Relaxed structures: F-43m InP(100) on P63/mmc YCuO2(11-20)

4 cells of InP(100) on 1 of YCuO2(11-20), with [010] along [1-100]; the film is strained by +3.5% and −3.6% in the plane and +0.2% along its normal. The learned potential PET-MAD placed the film on the substrate, for up to three pairs of terminations. DFT then relaxed up to 6 Å on each side of the interface, with the rest of the substrate held and the rest of the film rigid, and the same atoms of each slab alone.

The strained slab of F-43m InP(100) alone (32 In and 32 P atoms), relaxed in r2SCAN+rVV10:
64
Lattice="6.0948 0 0 0 11.3472 0 0 0 34.56" pbc="T T F"
In 2.985 0.849 6.596
In 2.987 6.521 6.596
P 4.694 2.498 6.858
P 1.278 4.871 6.858
P 4.696 8.171 6.86
P 1.276 10.546 6.858
In 6.032 0.848 8.386
In 6.033 6.52 8.387
In 2.985 3.684 8.459
In 2.985 9.358 8.458
P 1.453 2.248 9.912
P 4.519 5.116 9.912
P 1.454 7.923 9.912
P 4.518 10.789 9.912
In 2.985 0.844 11.384
In 6.032 3.681 11.384
In 2.985 6.518 11.384
In 6.032 9.354 11.384
P 4.508 2.263 12.859
P 1.461 5.099 12.859
P 4.508 7.936 12.859
P 1.461 10.773 12.859
In 6.032 0.844 14.333
In 2.985 3.681 14.333
In 6.032 6.518 14.333
In 2.985 9.354 14.333
P 1.461 2.263 15.807
P 4.508 5.099 15.807
P 1.461 7.936 15.807
P 4.508 10.773 15.807
In 2.985 0.844 17.282
In 6.032 3.681 17.282
In 2.985 6.518 17.282
In 6.032 9.354 17.282
P 4.508 2.263 18.756
P 1.461 5.099 18.756
P 4.508 7.936 18.756
P 1.461 10.773 18.756
In 6.032 0.844 20.23
In 2.985 3.681 20.23
In 6.032 6.518 20.23
In 2.985 9.354 20.23
P 1.461 2.263 21.704
P 4.508 5.099 21.704
P 1.461 7.936 21.704
P 4.508 10.773 21.704
In 2.985 0.844 23.179
In 6.032 3.681 23.179
In 2.985 6.518 23.179
In 6.032 9.354 23.179
P 4.502 2.283 24.647
P 1.469 5.081 24.644
P 4.502 7.957 24.647
P 1.469 10.755 24.644
In 6.035 0.845 26.097
In 6.035 6.518 26.097
In 2.984 3.685 26.174
In 2.984 9.358 26.174
P 1.653 2.024 27.691
P 4.324 5.338 27.692
P 1.653 7.697 27.691
P 4.324 11.012 27.692
In 6.027 3.672 27.905
In 6.027 9.346 27.905

The interface (22 Cu, 32 In, 44 O, 32 P and 22 Y atoms), relaxed in r2SCAN+rVV10:
152
Lattice="6.0948 0 0 0 11.3472 0 0 0 56" pbc="T T F"
O 4.213 1.042 6.964
O 4.219 4.618 6.973
Y 6.092 5.678 7.029
O 1.883 6.714 6.965
O 1.874 10.29 6.976
Y 6.092 11.343 7.032
Cu 4.247 2.83 7.069
Cu 1.859 8.502 7.073
Y 3.046 0 8.532
Y 3.046 5.668 8.532
O 0.992 1.038 8.63
O 0.99 4.637 8.63
O 5.099 6.71 8.631
O 5.1 10.308 8.635
Cu 0.941 2.838 8.67
Cu 5.145 8.509 8.675
Y 0 0.001 10.424
O 4.061 1.022 10.378
Cu 4.072 2.836 10.364
O 4.062 4.65 10.381
Y 6.094 5.674 10.424
O 2.033 6.694 10.378
Cu 2.027 8.509 10.362
O 2.033 10.323 10.38
Y 3.047 0 12.141
O 1.016 1.024 12.141
Cu 1.016 2.837 12.141
O 1.016 4.649 12.141
Y 3.047 5.674 12.141
O 5.079 6.698 12.141
Cu 5.079 8.51 12.141
O 5.079 10.323 12.141
Y 0 0 13.9
O 4.063 1.024 13.9
Cu 4.063 2.837 13.9
O 4.063 4.649 13.9
Y 0 5.674 13.9
O 2.032 6.698 13.9
Cu 2.032 8.51 13.9
O 2.032 10.323 13.9
Y 3.047 0 15.66
O 1.016 1.024 15.66
Cu 1.016 2.837 15.66
O 1.016 4.649 15.66
Y 3.047 5.674 15.66
O 5.079 6.698 15.66
Cu 5.079 8.51 15.66
O 5.079 10.323 15.66
Y 0 0 17.419
O 4.063 1.024 17.419
Cu 4.063 2.837 17.419
O 4.063 4.649 17.419
Y 0 5.674 17.419
O 2.032 6.698 17.419
Cu 2.032 8.51 17.419
O 2.032 10.323 17.419
Y 3.047 0 19.179
O 1.016 1.024 19.179
Cu 1.016 2.837 19.179
O 1.016 4.649 19.179
Y 3.047 5.674 19.179
O 5.079 6.698 19.179
Cu 5.079 8.51 19.179
O 5.079 10.323 19.179
Y 0.022 0.004 20.92
O 4.074 1.024 20.938
Y 6.073 5.661 20.928
O 2.043 10.285 20.91
Cu 4.063 2.826 20.974
O 4.029 4.626 20.962
O 2.027 6.677 20.978
Cu 2.032 8.479 20.959
O 5.141 10.285 22.621
O 1.047 0.965 22.703
O 0.958 4.628 22.657
O 5.021 6.634 22.686
Y 3.081 11.292 22.694
Y 2.987 5.612 22.809
Cu 0.88 2.791 23.012
Cu 5.113 8.469 22.996
Cu 2.007 8.428 24.319
O 4.141 0.827 24.443
Cu 4.271 2.666 24.356
Y 6.055 5.63 24.355
O 2.064 10.235 24.383
Y 0.056 11.241 24.379
O 4.024 4.542 24.532
O 1.838 6.648 24.454
P 4.904 8.663 25.333
P 0.344 2.953 25.381
In 3.379 10.766 26.235
In 4.468 4.022 26.709
In 0.748 7.961 26.777
In 1.487 1.372 27.029
P 5.694 5.95 27.95
P 5.577 0.123 28.006
P 2.672 8.886 28.051
P 2.725 3.157 28.272
In 4.146 7.355 29.5
In 4.266 1.602 29.588
In 1.072 4.605 29.562
In 1.08 10.21 29.562
P 2.642 0.272 31.04
P 5.689 3.109 31.04
P 2.642 5.946 31.04
P 5.689 8.783 31.04
In 1.118 1.691 32.514
In 4.166 4.528 32.514
In 1.118 7.364 32.514
In 4.166 10.201 32.514
P 5.689 0.272 33.988
P 2.642 3.109 33.988
P 5.689 5.946 33.988
P 2.642 8.783 33.988
In 4.166 1.691 35.462
In 1.118 4.528 35.462
In 4.166 7.364 35.462
In 1.118 10.201 35.462
P 2.642 0.272 36.937
P 5.689 3.109 36.937
P 2.642 5.946 36.937
P 5.689 8.783 36.937
In 1.118 1.691 38.411
In 4.166 4.528 38.411
In 1.118 7.364 38.411
In 4.166 10.201 38.411
P 5.689 0.272 39.885
P 2.642 3.109 39.885
P 5.689 5.946 39.885
P 2.642 8.783 39.885
In 4.166 1.691 41.36
In 1.118 4.528 41.36
In 4.166 7.364 41.36
In 1.118 10.201 41.36
P 2.642 0.272 42.834
P 5.689 3.109 42.834
P 2.642 5.946 42.834
P 5.689 8.783 42.834
In 1.097 1.704 44.306
In 4.191 4.518 44.302
In 1.097 7.378 44.306
In 4.191 10.191 44.302
P 5.692 0.27 45.83
P 2.642 3.116 45.771
P 5.692 5.944 45.83
P 2.642 8.789 45.771
In 3.83 1.364 47.2
In 1.465 4.862 47.214
In 3.83 7.038 47.2
In 1.465 10.535 47.214
P 2.625 0.313 49.034
P 2.625 5.987 49.034

The strained slab of F-43m InP(100) alone (32 In and 32 P atoms), relaxed in r2SCAN+rVV10:
64
Lattice="6.0948 0 0 0 11.3472 0 0 0 38.4" pbc="T T F"
P 5.456 2.248 7.221
In 3.924 0.294 8.231
P 3.942 8.993 8.152
In 1.309 1.396 8.726
In 4.608 3.858 8.905
In 0.156 8.14 9.091
P 2.616 8.708 9.931
P 5.642 5.87 10.141
P 2.589 3.12 10.229
P 5.681 0.259 10.272
In 4.087 7.288 11.639
In 4.161 1.687 11.705
In 1.116 4.548 11.692
In 1.146 10.234 11.669
P 2.636 0.26 13.163
P 5.683 3.096 13.163
P 2.636 5.933 13.163
P 5.683 8.77 13.163
In 1.112 1.678 14.637
In 4.16 4.515 14.637
In 1.112 7.351 14.637
In 4.16 10.188 14.637
P 5.683 0.26 16.111
P 2.636 3.096 16.111
P 5.683 5.933 16.111
P 2.636 8.77 16.111
In 4.16 1.678 17.586
In 1.112 4.515 17.586
In 4.16 7.351 17.586
In 1.112 10.188 17.586
P 2.636 0.26 19.06
P 5.683 3.096 19.06
P 2.636 5.933 19.06
P 5.683 8.77 19.06
In 1.112 1.678 20.534
In 4.16 4.515 20.534
In 1.112 7.351 20.534
In 4.16 10.188 20.534
P 5.683 0.26 22.009
P 2.636 3.096 22.009
P 5.683 5.933 22.009
P 2.636 8.77 22.009
In 4.16 1.678 23.483
In 1.112 4.515 23.483
In 4.16 7.351 23.483
In 1.112 10.188 23.483
P 2.636 0.26 24.957
P 5.683 3.096 24.957
P 2.636 5.933 24.957
P 5.683 8.77 24.957
In 1.09 1.691 26.429
In 4.185 4.505 26.425
In 1.09 7.365 26.429
In 4.185 10.178 26.425
P 2.636 3.103 27.894
P 2.636 8.777 27.894
P 5.686 0.257 27.953
P 5.686 5.931 27.953
In 3.824 1.351 29.323
In 1.458 4.849 29.337
In 3.824 7.025 29.323
In 1.458 10.523 29.337
P 2.619 0.301 31.157
P 2.619 5.974 31.157
